Relaxed structures from a DFT study of Ta on Ru's site at the coherent twin boundary on (111) in Ru (Fm-3m)

They can include metastable forms and reference structures, such as a clean host or a free molecule. Learned potentials proposed many of the starting structures, and made any amorphous part.

A guest at one site (Ru191Ta), relaxed in r2SCAN:
192
Lattice="8.0305 -4.6364 0 0 9.2729 0 0 0 34.8831" pbc="T T T"
Ru 4.016 -2.317 0.036
Ru 6.693 -2.319 0.036
Ru 0.002 0.001 0.031
Ru 2.677 0 0.033
Ru 5.352 0.001 0.031
Ru 1.339 2.318 0.033
Ru 4.015 2.318 0.033
Ru 6.691 2.317 0.036
Ru 0.001 4.636 0.036
Ru 2.677 4.634 0.031
Ru 5.353 4.636 0.036
Ru 1.338 6.956 0.036
Ru 5.354 -3.091 2.231
Ru 8.028 -3.091 2.219
Ru 4.017 -0.775 2.219
Ru 6.692 -0.773 2.228
Ru 2.677 1.545 2.224
Ru 5.356 1.545 2.219
Ru 1.337 3.866 2.219
Ru 4.016 3.866 2.219
Ru 6.692 3.864 2.228
Ru 0 6.182 2.231
Ru 2.677 6.182 2.228
Ru 1.337 8.498 2.219
Ru 6.691 -3.862 4.387
Ru 5.353 -1.547 4.387
Ru 8.026 -1.543 4.39
Ru 1.344 0.776 4.39
Ru 4.01 0.776 4.39
Ru 6.693 0.774 4.387
Ru 2.677 3.085 4.39
Ru 5.358 3.094 4.39
Ru 1.337 5.409 4.387
Ru 4.017 5.409 4.387
Ru 0.001 7.726 4.387
Ru 2.677 7.722 4.39
Ru 6.691 -2.311 6.622
Ru 0.009 0.005 6.624
Ru 2.677 -0.035 6.575
Ru 5.344 0.005 6.624
Ru 8.024 -0.003 6.622
Ru 1.308 2.336 6.575
Ru 4.046 2.336 6.575
Ru 6.693 2.325 6.622
Ru 2.677 4.626 6.624
Ru 5.36 4.634 6.622
Ru 1.344 6.95 6.622
Ru 4.01 6.95 6.622
Ru 5.354 -3.091 8.762
Ru 8.012 -3.098 8.762
Ru 4.031 -0.785 8.762
Ru 6.693 -0.773 8.762
Ta 2.677 1.545 8.762
Ru 5.372 1.538 8.762
Ru 1.335 3.883 8.762
Ru 4.018 3.883 8.762
Ru 6.692 3.863 8.762
Ru 0 6.182 8.762
Ru 2.677 6.182 8.762
Ru 1.323 8.488 8.762
Ru 6.691 -2.311 10.901
Ru 0.009 0.005 10.899
Ru 2.677 -0.035 10.948
Ru 5.344 0.005 10.899
Ru 8.024 -0.003 10.901
Ru 1.308 2.336 10.948
Ru 4.046 2.336 10.948
Ru 6.693 2.325 10.901
Ru 2.677 4.626 10.899
Ru 5.36 4.634 10.901
Ru 1.344 6.95 10.901
Ru 4.01 6.95 10.901
Ru 6.691 -3.862 13.136
Ru 5.353 -1.547 13.136
Ru 8.026 -1.543 13.133
Ru 1.344 0.776 13.133
Ru 4.01 0.776 13.133
Ru 6.693 0.774 13.136
Ru 2.677 3.085 13.133
Ru 5.358 3.094 13.133
Ru 1.337 5.409 13.136
Ru 4.017 5.409 13.136
Ru 0.001 7.726 13.136
Ru 2.677 7.722 13.133
Ru 5.354 -3.091 15.292
Ru 8.028 -3.091 15.304
Ru 4.017 -0.775 15.304
Ru 6.692 -0.773 15.295
Ru 2.677 1.545 15.3
Ru 5.356 1.545 15.304
Ru 1.337 3.866 15.304
Ru 4.016 3.866 15.304
Ru 6.692 3.864 15.295
Ru 0 6.182 15.292
Ru 2.677 6.182 15.295
Ru 1.337 8.498 15.304
Ru 4.016 -2.317 17.487
Ru 6.693 -2.319 17.487
Ru 0.002 0.001 17.492
Ru 2.677 0 17.491
Ru 5.352 0.001 17.492
Ru 1.339 2.318 17.491
Ru 4.015 2.318 17.491
Ru 6.691 2.317 17.487
Ru 0.001 4.636 17.487
Ru 2.677 4.634 17.492
Ru 5.353 4.636 17.487
Ru 1.338 6.956 17.487
Ru 6.692 -3.864 19.679
Ru 5.354 -1.546 19.679
Ru 8.03 -1.545 19.678
Ru 1.337 0.772 19.677
Ru 4.017 0.772 19.677
Ru 6.693 0.773 19.679
Ru 2.677 3.092 19.677
Ru 5.355 3.091 19.678
Ru 1.338 5.41 19.679
Ru 4.016 5.41 19.679
Ru 0 7.727 19.679
Ru 2.677 7.726 19.678
Ru 5.354 -3.091 21.843
Ru 1.339 -0.773 21.842
Ru 4.015 -0.773 21.842
Ru 6.692 -0.772 21.842
Ru 0 1.546 21.842
Ru 2.677 1.545 21.847
Ru 5.353 1.546 21.842
Ru 1.338 3.863 21.842
Ru 4.015 3.863 21.842
Ru 6.693 3.864 21.842
Ru 0 6.182 21.843
Ru 2.677 6.181 21.842
Ru 4.015 -2.318 24.067
Ru 6.692 -2.318 24.067
Ru 0 0 24.068
Ru 2.677 0 24.066
Ru 5.354 0 24.068
Ru 1.338 2.318 24.066
Ru 4.015 2.318 24.066
Ru 6.692 2.318 24.067
Ru 0 4.637 24.067
Ru 2.677 4.637 24.068
Ru 5.354 4.637 24.067
Ru 1.338 6.955 24.067
Ru 6.692 -3.864 26.203
Ru 2.677 -1.545 26.203
Ru 5.354 -1.545 26.203
Ru 1.339 0.773 26.203
Ru 4.015 0.773 26.203
Ru 6.692 0.773 26.203
Ru 0 3.091 26.203
Ru 2.677 3.091 26.203
Ru 5.354 3.091 26.203
Ru 1.338 5.409 26.203
Ru 4.015 5.409 26.203
Ru 0 7.727 26.203
Ru 4.015 -2.318 28.339
Ru 6.692 -2.318 28.339
Ru 0 0 28.339
Ru 2.677 0 28.34
Ru 5.354 0 28.339
Ru 1.338 2.318 28.34
Ru 4.015 2.318 28.34
Ru 6.692 2.318 28.339
Ru 0 4.637 28.339
Ru 2.677 4.637 28.339
Ru 5.354 4.637 28.339
Ru 1.338 6.955 28.339
Ru 5.354 -3.091 30.564
Ru 1.339 -0.773 30.564
Ru 4.015 -0.773 30.564
Ru 6.692 -0.772 30.564
Ru 0 1.546 30.564
Ru 2.677 1.545 30.559
Ru 5.353 1.546 30.564
Ru 1.338 3.863 30.564
Ru 4.015 3.863 30.564
Ru 6.693 3.864 30.564
Ru 0 6.182 30.564
Ru 2.677 6.181 30.564
Ru 6.692 -3.864 32.728
Ru 5.354 -1.546 32.728
Ru 8.03 -1.545 32.728
Ru 1.337 0.772 32.73
Ru 4.017 0.772 32.73
Ru 6.693 0.773 32.728
Ru 2.677 3.092 32.73
Ru 5.355 3.091 32.728
Ru 1.338 5.41 32.728
Ru 4.016 5.41 32.728
Ru 0 7.727 32.728
Ru 2.677 7.726 32.728

A guest at one site (Ru191Ta), relaxed in r2SCAN:
192
Lattice="8.0305 -4.6364 0 0 9.2729 0 0 0 34.8831" pbc="T T T"
Ru 4.016 -2.319 0.039
Ru 6.692 -2.316 0.029
Ru 0 0 0.032
Ru 2.679 -0.001 0.029
Ru 5.354 0 0.04
Ru 1.339 2.32 0.029
Ru 4.015 2.318 0.039
Ru 6.691 2.317 0.029
Ru 0 4.637 0.039
Ru 2.677 4.636 0.04
Ru 5.352 4.636 0.029
Ru 1.34 6.953 0.029
Ru 5.344 -3.085 2.216
Ru 1.335 -0.771 2.221
Ru 4.015 -0.77 2.224
Ru 6.69 -0.774 2.224
Ru 0 1.542 2.221
Ru 5.356 1.544 2.224
Ru 2.687 1.551 2.216
Ru 1.341 3.862 2.224
Ru 4.015 3.866 2.224
Ru 6.695 3.865 2.221
Ru 0 6.171 2.216
Ru 2.674 6.181 2.224
Ru 6.669 -3.85 4.361
Ru 5.352 -1.554 4.394
Ru 2.663 -1.538 4.403
Ru 1.362 0.786 4.361
Ru 4.009 0.779 4.394
Ru 6.7 0.775 4.394
Ru 0 3.075 4.403
Ru 2.679 3.083 4.394
Ru 5.367 3.099 4.403
Ru 1.33 5.412 4.394
Ru 4.021 5.415 4.394
Ru 0 7.701 4.361
Ru 4.014 -2.318 6.632
Ru 6.671 -2.281 6.622
Ta 0 0 6.595
Ru 2.719 0 6.622
Ru 5.354 0 6.625
Ru 4.016 2.319 6.632
Ru 6.671 2.281 6.622
Ru 1.36 2.355 6.622
Ru 0 4.635 6.632
Ru 2.677 4.636 6.625
Ru 5.311 4.636 6.622
Ru 1.36 6.918 6.622
Ru 5.362 -3.095 8.761
Ru 1.348 -0.778 8.783
Ru 4.016 -0.774 8.771
Ru 6.693 -0.772 8.771
Ru 2.669 1.541 8.761
Ru 5.352 1.546 8.771
Ru 0 1.557 8.783
Ru 1.338 3.865 8.771
Ru 4.015 3.862 8.771
Ru 6.682 3.858 8.783
Ru 0 6.191 8.761
Ru 2.678 6.182 8.771
Ru 4.017 -2.319 10.899
Ru 6.692 -2.309 10.924
Ru 0 0 10.887
Ru 2.685 -0.004 10.924
Ru 5.354 0 10.903
Ru 1.339 2.327 10.924
Ru 4.014 2.317 10.899
Ru 6.685 2.313 10.924
Ru 0 4.638 10.899
Ru 2.677 4.636 10.903
Ru 5.346 4.632 10.924
Ru 1.346 6.95 10.924
Ru 6.692 -3.863 13.136
Ru 2.675 -1.544 13.13
Ru 5.356 -1.547 13.131
Ru 1.339 0.773 13.136
Ru 4.013 0.772 13.131
Ru 6.693 0.775 13.131
Ru 0 3.089 13.13
Ru 2.675 3.089 13.131
Ru 5.356 3.092 13.13
Ru 1.338 5.412 13.131
Ru 4.018 5.408 13.131
Ru 0 7.727 13.136
Ru 5.353 -3.09 15.295
Ru 1.339 -0.773 15.298
Ru 4.015 -0.772 15.301
Ru 6.691 -0.773 15.301
Ru 0 1.546 15.298
Ru 2.678 1.546 15.295
Ru 5.354 1.545 15.301
Ru 1.339 3.863 15.301
Ru 4.015 3.864 15.301
Ru 6.692 3.863 15.298
Ru 0 6.181 15.295
Ru 2.676 6.182 15.301
Ru 4.015 -2.318 17.488
Ru 6.692 -2.318 17.487
Ru 0 0 17.487
Ru 2.677 0 17.487
Ru 5.354 0 17.486
Ru 1.339 2.318 17.487
Ru 4.015 2.318 17.488
Ru 6.692 2.318 17.487
Ru 0 4.637 17.488
Ru 2.677 4.636 17.486
Ru 5.354 4.636 17.487
Ru 1.338 6.954 17.487
Ru 6.692 -3.864 19.676
Ru 2.677 -1.545 19.676
Ru 5.354 -1.546 19.677
Ru 1.338 0.773 19.676
Ru 4.015 0.773 19.677
Ru 6.692 0.773 19.677
Ru 0 3.091 19.676
Ru 2.677 3.091 19.677
Ru 5.354 3.091 19.676
Ru 1.338 5.41 19.677
Ru 4.016 5.409 19.677
Ru 0 7.727 19.676
Ru 5.354 -3.091 21.841
Ru 1.339 -0.773 21.842
Ru 4.015 -0.773 21.841
Ru 6.692 -0.773 21.841
Ru 0 1.546 21.842
Ru 2.677 1.545 21.841
Ru 5.354 1.545 21.841
Ru 1.338 3.864 21.841
Ru 4.015 3.864 21.841
Ru 6.692 3.864 21.842
Ru 0 6.182 21.841
Ru 2.677 6.182 21.841
Ru 4.015 -2.318 24.065
Ru 6.692 -2.318 24.066
Ru 0 0 24.065
Ru 2.677 0 24.066
Ru 5.354 0 24.065
Ru 1.338 2.318 24.066
Ru 4.015 2.318 24.065
Ru 6.692 2.318 24.066
Ru 0 4.637 24.065
Ru 2.677 4.636 24.065
Ru 5.354 4.636 24.066
Ru 1.338 6.955 24.066
Ru 6.692 -3.864 26.202
Ru 2.677 -1.545 26.201
Ru 5.354 -1.545 26.202
Ru 1.338 0.773 26.202
Ru 4.016 0.773 26.202
Ru 6.692 0.772 26.202
Ru 0 3.091 26.201
Ru 2.677 3.091 26.202
Ru 5.354 3.091 26.201
Ru 1.339 5.409 26.202
Ru 4.015 5.409 26.202
Ru 0 7.727 26.202
Ru 4.015 -2.318 28.338
Ru 6.692 -2.318 28.338
Ru 0 0 28.336
Ru 2.677 0 28.338
Ru 5.354 0 28.338
Ru 1.338 2.318 28.338
Ru 4.015 2.318 28.338
Ru 6.692 2.318 28.338
Ru 0 4.637 28.338
Ru 2.677 4.636 28.338
Ru 5.354 4.637 28.338
Ru 1.338 6.955 28.338
Ru 5.352 -3.09 30.562
Ru 1.338 -0.773 30.562
Ru 4.016 -0.772 30.562
Ru 6.691 -0.773 30.562
Ru 0 1.545 30.562
Ru 2.678 1.546 30.562
Ru 5.354 1.545 30.562
Ru 1.339 3.864 30.562
Ru 4.015 3.864 30.562
Ru 6.692 3.864 30.562
Ru 0 6.18 30.562
Ru 2.677 6.181 30.562
Ru 6.692 -3.864 32.726
Ru 2.675 -1.544 32.723
Ru 5.354 -1.545 32.728
Ru 1.339 0.773 32.726
Ru 4.015 0.772 32.728
Ru 6.692 0.773 32.728
Ru 0 3.089 32.723
Ru 2.676 3.091 32.728
Ru 5.356 3.092 32.723
Ru 1.339 5.409 32.728
Ru 4.015 5.409 32.728
Ru 0 7.727 32.726

A guest at one site (Ru191Ta), relaxed in r2SCAN:
192
Lattice="8.0305 -4.6364 0 0 9.2729 0 0 0 34.8831" pbc="T T T"
Ru 6.684 -2.314 0.029
Ru 0.004 0.003 0.03
Ru 2.672 0.003 0.03
Ru 5.356 0.003 0.029
Ru 8.026 0.001 0.029
Ru 1.338 2.313 0.03
Ru 4.023 2.323 0.029
Ru 6.694 2.314 0.029
Ru 2.681 4.637 0.029
Ru 5.351 4.64 0.029
Ru 1.338 6.945 0.029
Ru 4.014 6.951 0.029
Ru 5.357 -3.084 2.226
Ru 8.009 -3.079 2.186
Ru 4.002 -0.765 2.241
Ru 6.688 -0.779 2.226
Ru 2.698 1.558 2.186
Ru 5.35 1.552 2.226
Ru 1.338 3.848 2.241
Ru 4.019 3.858 2.226
Ru 6.706 3.872 2.241
Ru 0.007 6.181 2.226
Ru 2.669 6.181 2.226
Ru 1.338 8.475 2.186
Ru 5.356 -1.547 4.397
Ru 8.015 -1.515 4.4
Ta 1.338 0.773 4.401
Ru 4.05 0.771 4.4
Ru 6.692 0.773 4.394
Ru 2.693 3.121 4.4
Ru 5.352 3.09 4.397
Ru 8.012 3.062 4.4
Ru 1.338 5.412 4.397
Ru 4.015 5.409 4.394
Ru 6.658 5.408 4.4
Ru 2.695 7.699 4.4
Ru 4.017 -2.303 6.63
Ru 6.704 -2.325 6.624
Ru 5.341 -0.009 6.63
Ru 4.003 2.311 6.624
Ru 6.691 2.333 6.63
Ru 0.014 4.63 6.63
Ru 2.663 4.63 6.63
Ru 5.366 4.628 6.63
Ru 1.338 6.968 6.624
Ru 2.701 -0.014 6.664
Ru 1.338 2.347 6.664
Ru 8.006 4.622 6.664
Ru 5.354 -3.092 8.769
Ru 8.028 -3.09 8.776
Ru 4.019 -0.775 8.778
Ru 6.693 -0.773 8.769
Ru 2.679 1.547 8.776
Ru 5.353 1.545 8.769
Ru 1.338 3.869 8.778
Ru 4.014 3.864 8.769
Ru 6.688 3.861 8.778
Ru -0.001 6.183 8.769
Ru 2.677 6.183 8.769
Ru 1.338 8.497 8.776
Ru 6.692 -2.318 10.902
Ru 0.002 0.001 10.915
Ru 2.675 0.001 10.915
Ru 5.356 0.002 10.905
Ru 8.028 0 10.905
Ru 1.338 2.316 10.915
Ru 4.015 2.318 10.902
Ru 6.693 2.315 10.905
Ru 2.68 4.637 10.905
Ru 5.352 4.639 10.905
Ru 1.338 6.955 10.902
Ru 4.014 6.952 10.905
Ru 2.678 -1.546 13.132
Ru 5.353 -1.545 13.132
Ru 1.338 0.773 13.132
Ru 4.016 0.772 13.132
Ru 6.692 0.773 13.134
Ru 0 3.092 13.132
Ru 2.677 3.092 13.132
Ru 5.355 3.092 13.132
Ru 8.029 3.09 13.132
Ru 1.338 5.408 13.132
Ru 4.015 5.409 13.134
Ru 6.691 5.409 13.132
Ru 5.354 -3.091 15.297
Ru 8.029 -3.09 15.297
Ru 4.015 -0.773 15.294
Ru 6.692 -0.773 15.297
Ru 2.678 1.546 15.297
Ru 5.353 1.546 15.297
Ru 1.338 3.864 15.294
Ru 4.015 3.863 15.297
Ru 6.692 3.864 15.294
Ru 0 6.182 15.297
Ru 2.676 6.182 15.297
Ru 1.338 8.499 15.297
Ru 4.015 -2.318 17.486
Ru 6.692 -2.318 17.486
Ru 0.001 0 17.486
Ru 2.676 0 17.486
Ru 5.354 0 17.486
Ru 1.338 2.318 17.486
Ru 4.015 2.318 17.486
Ru 6.692 2.318 17.486
Ru 0 4.636 17.486
Ru 2.677 4.636 17.486
Ru 5.354 4.637 17.486
Ru 1.338 6.955 17.486
Ru 6.692 -3.864 19.675
Ru 2.677 -1.546 19.675
Ru 5.354 -1.545 19.675
Ru 1.338 0.773 19.676
Ru 4.016 0.773 19.675
Ru 6.692 0.773 19.675
Ru 0 3.091 19.675
Ru 2.677 3.091 19.675
Ru 5.354 3.091 19.675
Ru 1.338 5.409 19.675
Ru 4.015 5.409 19.675
Ru 0 7.727 19.675
Ru 5.354 -3.091 21.84
Ru 1.338 -0.772 21.84
Ru 4.015 -0.773 21.839
Ru 6.692 -0.773 21.84
Ru 0 1.545 21.84
Ru 2.676 1.545 21.84
Ru 5.353 1.546 21.84
Ru 1.338 3.864 21.839
Ru 4.015 3.863 21.84
Ru 6.692 3.864 21.839
Ru 0 6.182 21.84
Ru 2.677 6.182 21.84
Ru 4.015 -2.318 24.063
Ru 6.692 -2.318 24.064
Ru 0 0 24.063
Ru 2.677 0 24.063
Ru 5.354 0 24.063
Ru 1.338 2.318 24.063
Ru 4.016 2.318 24.064
Ru 6.692 2.318 24.063
Ru 0 4.636 24.063
Ru 2.677 4.636 24.063
Ru 5.354 4.637 24.063
Ru 1.338 6.954 24.064
Ru 6.692 -3.864 26.2
Ru 2.677 -1.545 26.2
Ru 5.354 -1.545 26.199
Ru 1.338 0.773 26.199
Ru 4.015 0.773 26.2
Ru 6.692 0.773 26.199
Ru 0 3.091 26.2
Ru 2.677 3.091 26.2
Ru 5.354 3.091 26.199
Ru 1.338 5.409 26.199
Ru 4.015 5.409 26.199
Ru 0 7.727 26.2
Ru 4.015 -2.318 28.335
Ru 6.691 -2.317 28.336
Ru 2.678 -0.001 28.336
Ru 5.354 0 28.335
Ru 1.338 2.32 28.336
Ru 4.017 2.319 28.336
Ru 6.692 2.318 28.335
Ru 0 4.637 28.335
Ru 2.677 4.637 28.335
Ru 5.353 4.637 28.335
Ru 8.029 4.636 28.336
Ru 1.338 6.953 28.336
Ru 1.338 -0.773 30.558
Ru 4.014 -0.772 30.557
Ru 6.693 -0.772 30.561
Ru 0 1.545 30.558
Ru 2.677 1.545 30.558
Ru 5.354 1.545 30.561
Ru 8.03 1.546 30.561
Ru 1.338 3.862 30.557
Ru 4.014 3.864 30.561
Ru 6.694 3.865 30.557
Ru 2.678 6.182 30.561
Ru 5.354 6.181 30.561
Ru 2.679 -1.546 32.72
Ru 5.354 -1.545 32.729
Ru 1.338 0.773 32.723
Ru 4.017 0.771 32.72
Ru 6.692 0.773 32.732
Ru 0 3.093 32.72
Ru 2.676 3.093 32.72
Ru 5.354 3.091 32.729
Ru 8.028 3.09 32.72
Ru 1.338 5.409 32.729
Ru 4.015 5.409 32.732
Ru 6.69 5.408 32.72

A guest at one site (Ru191Ta), relaxed in r2SCAN:
192
Lattice="8.0305 -4.6364 0 0 9.2729 0 0 0 34.8831" pbc="T T T"
Ru 6.697 -2.312 0.036
Ru 0.013 0.007 0.045
Ru 2.677 -0.025 0.001
Ru 5.341 0.007 0.045
Ru 8.028 -0.008 0.036
Ru 1.316 2.331 0.001
Ru 4.037 2.331 0.001
Ru 6.687 2.324 0.036
Ru 2.677 4.622 0.045
Ru 5.356 4.629 0.036
Ru 1.346 6.956 0.036
Ru 4.007 6.956 0.036
Ru 5.354 -3.091 2.232
Ru 7.994 -3.089 2.233
Ru 4.032 -0.806 2.233
Ru 6.691 -0.772 2.232
Ta 2.677 1.545 2.232
Ru 5.391 1.548 2.233
Ru 1.318 3.895 2.233
Ru 4.036 3.895 2.233
Ru 6.693 3.864 2.232
Ru 0 6.182 2.232
Ru 2.677 6.18 2.232
Ru 1.322 8.467 2.233
Ru 2.677 -1.53 4.39
Ru 5.358 -1.539 4.403
Ru 1.316 0.76 4.442
Ru 4.037 0.76 4.442
Ru 6.689 0.766 4.403
Ru 0.014 3.083 4.39
Ru 2.677 3.116 4.442
Ru 5.34 3.083 4.39
Ru 8.026 3.097 4.403
Ru 1.346 5.41 4.403
Ru 4.008 5.41 4.403
Ru 6.695 5.402 4.403
Ru 4.02 -2.319 6.636
Ru 6.689 -2.323 6.636
Ru 2.677 0.005 6.632
Ru 5.362 -0.005 6.636
Ru 1.343 2.316 6.632
Ru 4.011 2.316 6.632
Ru 6.695 2.314 6.636
Ru 0.002 4.641 6.636
Ru 2.677 4.646 6.636
Ru 5.351 4.641 6.636
Ru 8.023 4.632 6.636
Ru 1.333 6.954 6.636
Ru 5.354 -3.091 8.765
Ru 1.339 -0.773 8.772
Ru 4.015 -0.773 8.772
Ru 6.693 -0.773 8.767
Ru 0 1.546 8.772
Ru 2.677 1.545 8.77
Ru 5.354 1.546 8.772
Ru 1.338 3.864 8.772
Ru 4.016 3.864 8.772
Ru 6.691 3.863 8.767
Ru 0 6.182 8.765
Ru 2.677 6.183 8.767
Ru 4.016 -2.317 10.908
Ru 6.693 -2.319 10.908
Ru 2.677 -0.001 10.906
Ru 5.355 -0.001 10.905
Ru 1.337 2.319 10.906
Ru 4.016 2.319 10.906
Ru 6.691 2.317 10.908
Ru 0.001 4.636 10.908
Ru 2.677 4.638 10.905
Ru 5.352 4.636 10.908
Ru 8.029 4.636 10.905
Ru 1.338 6.956 10.908
Ru 6.692 -3.863 13.13
Ru 2.677 -1.546 13.129
Ru 5.353 -1.546 13.13
Ru 1.339 0.773 13.13
Ru 4.015 0.773 13.13
Ru 6.692 0.773 13.13
Ru 0 3.091 13.129
Ru 2.677 3.091 13.13
Ru 5.354 3.091 13.129
Ru 1.338 5.409 13.13
Ru 4.016 5.409 13.13
Ru 0 7.727 13.13
Ru 5.354 -3.091 15.294
Ru 1.338 -0.773 15.295
Ru 4.016 -0.773 15.295
Ru 6.692 -0.773 15.296
Ru 0 1.545 15.295
Ru 2.677 1.545 15.293
Ru 5.354 1.545 15.295
Ru 1.339 3.864 15.295
Ru 4.015 3.864 15.295
Ru 6.692 3.864 15.296
Ru 0 6.182 15.294
Ru 2.677 6.182 15.296
Ru 4.015 -2.318 17.484
Ru 6.692 -2.318 17.484
Ru 0 0 17.484
Ru 2.677 0 17.484
Ru 5.354 0 17.484
Ru 1.338 2.318 17.484
Ru 4.015 2.318 17.484
Ru 6.692 2.318 17.484
Ru 0 4.636 17.484
Ru 2.677 4.636 17.484
Ru 5.354 4.636 17.484
Ru 1.339 6.955 17.484
Ru 6.692 -3.864 19.673
Ru 2.677 -1.546 19.673
Ru 5.354 -1.545 19.673
Ru 1.339 0.773 19.673
Ru 4.015 0.773 19.673
Ru 6.692 0.773 19.673
Ru 0 3.091 19.673
Ru 2.677 3.091 19.673
Ru 5.354 3.091 19.673
Ru 1.339 5.409 19.673
Ru 4.015 5.409 19.673
Ru 0 7.727 19.673
Ru 5.354 -3.091 21.837
Ru 1.339 -0.773 21.838
Ru 4.015 -0.773 21.838
Ru 6.692 -0.773 21.837
Ru 0 1.546 21.838
Ru 2.677 1.545 21.837
Ru 5.354 1.546 21.838
Ru 1.338 3.864 21.838
Ru 4.015 3.864 21.838
Ru 6.692 3.864 21.837
Ru 0 6.182 21.837
Ru 2.677 6.182 21.837
Ru 4.015 -2.318 24.061
Ru 6.692 -2.318 24.061
Ru 0 0 24.061
Ru 2.677 -0.001 24.062
Ru 5.354 0 24.061
Ru 1.338 2.319 24.062
Ru 4.016 2.319 24.062
Ru 6.692 2.318 24.061
Ru 0 4.636 24.061
Ru 2.677 4.636 24.061
Ru 5.354 4.636 24.061
Ru 1.339 6.955 24.061
Ru 6.692 -3.863 26.198
Ru 5.354 -1.546 26.198
Ru 8.03 -1.545 26.198
Ru 1.338 0.773 26.198
Ru 4.015 0.773 26.198
Ru 6.692 0.773 26.198
Ru 2.677 3.091 26.198
Ru 5.355 3.091 26.198
Ru 1.338 5.409 26.198
Ru 4.016 5.409 26.198
Ru 0 7.727 26.198
Ru 2.677 7.726 26.198
Ru 4.015 -2.317 28.335
Ru 6.693 -2.319 28.335
Ru 0.002 0.001 28.331
Ru 2.677 -0.001 28.333
Ru 5.351 0.001 28.331
Ru 1.338 2.319 28.333
Ru 4.016 2.319 28.333
Ru 6.691 2.318 28.335
Ru 0.001 4.636 28.335
Ru 2.677 4.634 28.331
Ru 5.353 4.636 28.335
Ru 1.338 6.956 28.335
Ru 5.354 -3.091 30.566
Ru 8.029 -3.092 30.554
Ru 4.017 -0.773 30.554
Ru 6.692 -0.773 30.564
Ru 2.677 1.545 30.556
Ru 5.355 1.544 30.554
Ru 1.339 3.866 30.554
Ru 4.015 3.866 30.554
Ru 6.693 3.864 30.564
Ru 0 6.182 30.566
Ru 2.677 6.181 30.564
Ru 1.336 8.499 30.554
Ru 6.691 -3.86 32.724
Ru 5.351 -1.549 32.724
Ru 8.023 -1.541 32.72
Ru 1.343 0.775 32.723
Ru 4.011 0.775 32.723
Ru 6.694 0.776 32.724
Ru 2.677 3.086 32.723
Ru 5.361 3.095 32.72
Ru 1.335 5.409 32.724
Ru 4.019 5.409 32.724
Ru 0.002 7.724 32.724
Ru 2.677 7.719 32.72
